Relaxed structures: P63/mmc Mg(10-10) on Fm-3m LaMg3(100)

5 cells of Mg(10-10) on 3 of LaMg3(100), with [0001] along [011]; the film is strained by +0.9% and +0.9% in the plane and −0.5% along its normal. The learned potential PET-MAD placed the film on the substrate, for up to three pairs of terminations. DFT then relaxed up to 6 Å on each side of the interface, with the rest of the substrate held and the rest of the film rigid, and the same atoms of each slab alone.

The interface (La12Mg86), relaxed in r2SCAN+rVV10:
98
Lattice="5.2818 0 0 0 15.8454 0 0 0 40.32" pbc="T T F"
Mg 5.278 2.636 6.585
Mg 2.643 5.278 6.584
Mg 5.278 7.918 6.585
Mg 2.643 10.56 6.584
Mg 5.278 13.199 6.585
Mg 2.643 15.841 6.584
Mg 0 5.276 8.527
Mg 0 10.558 8.527
Mg 0 15.84 8.527
La 2.641 2.641 8.555
La 2.641 7.923 8.555
La 2.641 13.205 8.555
Mg 2.646 0.002 10.395
Mg 0.004 2.64 10.396
Mg 2.646 5.283 10.395
Mg 0.004 7.922 10.396
Mg 2.646 10.565 10.395
Mg 0.004 13.204 10.396
La 0 0 12.212
Mg 2.641 2.641 12.212
La 0 5.282 12.212
Mg 2.641 7.923 12.212
La 0 10.564 12.212
Mg 2.641 13.204 12.212
Mg 2.641 0 14.08
Mg 0 2.641 14.08
Mg 2.641 5.282 14.08
Mg 0 7.923 14.08
Mg 2.641 10.564 14.08
Mg 0 13.204 14.08
Mg 0.007 0.026 15.908
Mg 0.007 10.54 15.905
La 2.644 13.205 15.903
La 2.642 2.663 15.979
Mg 0.009 5.282 15.987
La 2.642 7.899 15.978
Mg 0.005 13.206 17.625
Mg 2.658 -0.001 17.741
Mg 2.657 10.565 17.734
Mg 0.003 2.618 17.869
Mg 2.668 5.282 17.929
Mg 0.004 7.951 17.861
Mg 2.651 13.2 19.264
Mg 2.648 2.495 19.523
Mg 2.649 8.077 19.518
La 0.02 10.759 19.763
La 0.021 15.647 19.77
La 0.036 5.293 19.983
Mg 2.681 0.491 21.973
Mg 2.68 10.105 21.968
Mg 2.689 3.831 22.147
Mg 2.709 13.225 22.141
Mg 2.689 6.77 22.152
Mg 0.047 2.204 22.448
Mg 0.047 8.394 22.469
Mg 0.057 11.582 23.057
Mg 0.057 14.869 23.069
Mg 0.052 5.296 23.231
Mg 2.707 2.116 24.766
Mg 2.706 8.485 24.768
Mg 2.704 11.636 24.866
Mg 2.704 14.81 24.87
Mg 2.702 5.3 24.959
Mg 0.066 0.567 25.745
Mg 0.066 10.035 25.742
Mg 0.065 3.678 25.761
Mg 0.064 6.922 25.759
Mg 0.064 13.222 25.753
Mg 2.704 0.546 27.6
Mg 2.704 3.716 27.6
Mg 2.704 6.885 27.6
Mg 2.704 10.054 27.6
Mg 2.704 13.223 27.6
Mg 0.063 2.131 28.503
Mg 0.063 5.3 28.503
Mg 0.063 8.469 28.503
Mg 0.063 11.638 28.503
Mg 0.063 14.807 28.503
Mg 2.708 2.131 30.358
Mg 2.708 5.301 30.358
Mg 2.708 8.47 30.358
Mg 2.708 11.639 30.358
Mg 2.708 14.808 30.358
Mg 0.067 0.546 31.184
Mg 0.067 3.715 31.184
Mg 0.067 6.884 31.184
Mg 0.067 10.053 31.184
Mg 0.067 13.222 31.184
Mg 2.71 0.544 33.126
Mg 2.71 3.713 33.126
Mg 2.71 6.882 33.126
Mg 2.71 10.051 33.126
Mg 2.71 13.22 33.126
Mg 0.069 2.129 33.852
Mg 0.069 5.298 33.852
Mg 0.069 8.467 33.852
Mg 0.069 11.636 33.852
Mg 0.069 14.805 33.852

The strained slab of P63/mmc Mg(10-10) alone (Mg50), relaxed in r2SCAN+rVV10:
50
Lattice="5.2818 0 0 0 15.8454 0 0 0 25.6" pbc="T T F"
Mg 2.735 0.549 7.002
Mg 2.735 3.718 7.004
Mg 2.735 6.885 7.004
Mg 2.735 10.055 7.002
Mg 2.733 13.225 7.002
Mg 0.094 2.131 7.722
Mg 0.093 5.301 7.73
Mg 0.094 8.472 7.722
Mg 0.092 11.64 7.722
Mg 0.093 14.808 7.723
Mg 2.732 2.134 9.671
Mg 2.732 5.303 9.672
Mg 2.732 8.473 9.671
Mg 2.732 11.642 9.669
Mg 2.731 14.811 9.669
Mg 0.089 0.549 10.491
Mg 0.089 3.72 10.489
Mg 0.09 6.888 10.489
Mg 0.09 10.058 10.491
Mg 0.089 13.226 10.49
Mg 2.727 0.549 12.346
Mg 2.727 3.718 12.346
Mg 2.727 6.887 12.346
Mg 2.727 10.056 12.346
Mg 2.727 13.225 12.346
Mg 0.086 2.134 13.249
Mg 0.086 5.303 13.249
Mg 0.086 8.472 13.249
Mg 0.086 11.641 13.249
Mg 0.086 14.81 13.249
Mg 2.731 2.134 15.104
Mg 2.731 5.303 15.104
Mg 2.731 8.472 15.104
Mg 2.731 11.641 15.104
Mg 2.731 14.81 15.104
Mg 0.09 0.548 15.93
Mg 0.09 3.717 15.93
Mg 0.09 6.887 15.93
Mg 0.09 10.056 15.93
Mg 0.09 13.225 15.93
Mg 2.733 0.546 17.872
Mg 2.733 3.715 17.872
Mg 2.733 6.884 17.872
Mg 2.733 10.053 17.872
Mg 2.733 13.223 17.872
Mg 0.092 2.131 18.599
Mg 0.092 5.301 18.599
Mg 0.092 8.47 18.599
Mg 0.092 11.639 18.599
Mg 0.092 14.808 18.599

The interface (La12Mg86), relaxed in r2SCAN+rVV10:
98
Lattice="5.2818 0 0 0 15.8454 0 0 0 40.32" pbc="T T F"
La 0.006 5.279 6.686
La 0.006 10.561 6.686
La 0.006 15.843 6.686
Mg 2.638 2.638 6.957
Mg 2.638 7.92 6.957
Mg 2.638 13.201 6.957
Mg 2.652 0.001 8.614
Mg 5.279 2.638 8.613
Mg 2.652 5.282 8.614
Mg 5.279 7.92 8.613
Mg 2.652 10.564 8.614
Mg 5.279 13.202 8.613
Mg 0.004 5.279 10.436
Mg 0.004 10.561 10.436
Mg 0.004 15.843 10.436
La 2.636 2.643 10.486
La 2.636 7.924 10.486
La 2.636 13.206 10.486
Mg 2.641 0 12.292
Mg 0 2.641 12.292
Mg 2.641 5.282 12.292
Mg 0 7.923 12.292
Mg 2.641 10.564 12.292
Mg 0 13.204 12.292
La 0 0 14.16
Mg 2.641 2.641 14.16
La 0 5.282 14.16
Mg 2.641 7.923 14.16
La 0 10.564 14.16
Mg 2.641 13.204 14.16
Mg 2.642 0.083 15.962
Mg 0.002 2.64 15.959
Mg 2.642 5.199 15.953
Mg 0.014 7.911 16.129
Mg 0.015 13.217 16.132
Mg 2.647 10.562 16.221
Mg 0.006 0.183 17.576
Mg 0.005 5.1 17.567
Mg 0.012 10.562 17.705
La 2.642 2.649 18.091
La 2.662 7.482 18.272
La 2.662 13.634 18.28
Mg 2.663 10.554 19.477
Mg 0.005 2.633 20.179
Mg 0.027 8.856 20.187
Mg 0.028 12.251 20.196
Mg 0.07 5.777 20.308
Mg 0.067 15.334 20.317
Mg 2.705 5.708 21.848
Mg 2.663 2.604 21.862
Mg 2.679 8.82 21.909
Mg 2.68 12.251 21.924
Mg 2.702 15.349 21.872
Mg 0.05 7.327 22.944
Mg 0.044 10.539 22.869
Mg 0.044 1.05 22.97
Mg 0.047 4.189 22.963
Mg 0.051 13.755 22.951
Mg 2.689 1.027 24.726
Mg 2.69 4.196 24.721
Mg 2.692 7.349 24.738
Mg 2.689 10.532 24.695
Mg 2.692 13.717 24.746
Mg 0.05 2.615 25.672
Mg 0.05 5.781 25.688
Mg 0.05 8.957 25.653
Mg 0.05 12.111 25.654
Mg 0.049 15.292 25.689
Mg 2.69 2.612 27.505
Mg 2.69 5.781 27.505
Mg 2.69 8.95 27.505
Mg 2.69 12.12 27.505
Mg 2.69 15.288 27.505
Mg 0.049 1.028 28.408
Mg 0.049 4.197 28.408
Mg 0.049 7.366 28.408
Mg 0.049 10.535 28.408
Mg 0.049 13.704 28.408
Mg 2.694 1.028 30.263
Mg 2.694 4.197 30.263
Mg 2.694 7.366 30.263
Mg 2.694 10.535 30.263
Mg 2.694 13.704 30.263
Mg 0.052 2.612 31.09
Mg 0.052 5.781 31.09
Mg 0.052 8.95 31.09
Mg 0.052 12.119 31.09
Mg 0.052 15.288 31.09
Mg 2.696 2.61 33.031
Mg 2.696 5.779 33.031
Mg 2.696 8.948 33.031
Mg 2.696 12.117 33.031
Mg 2.696 15.286 33.031
Mg 0.055 1.026 33.758
Mg 0.055 4.195 33.758
Mg 0.055 7.364 33.758
Mg 0.055 10.533 33.758
Mg 0.055 13.702 33.758
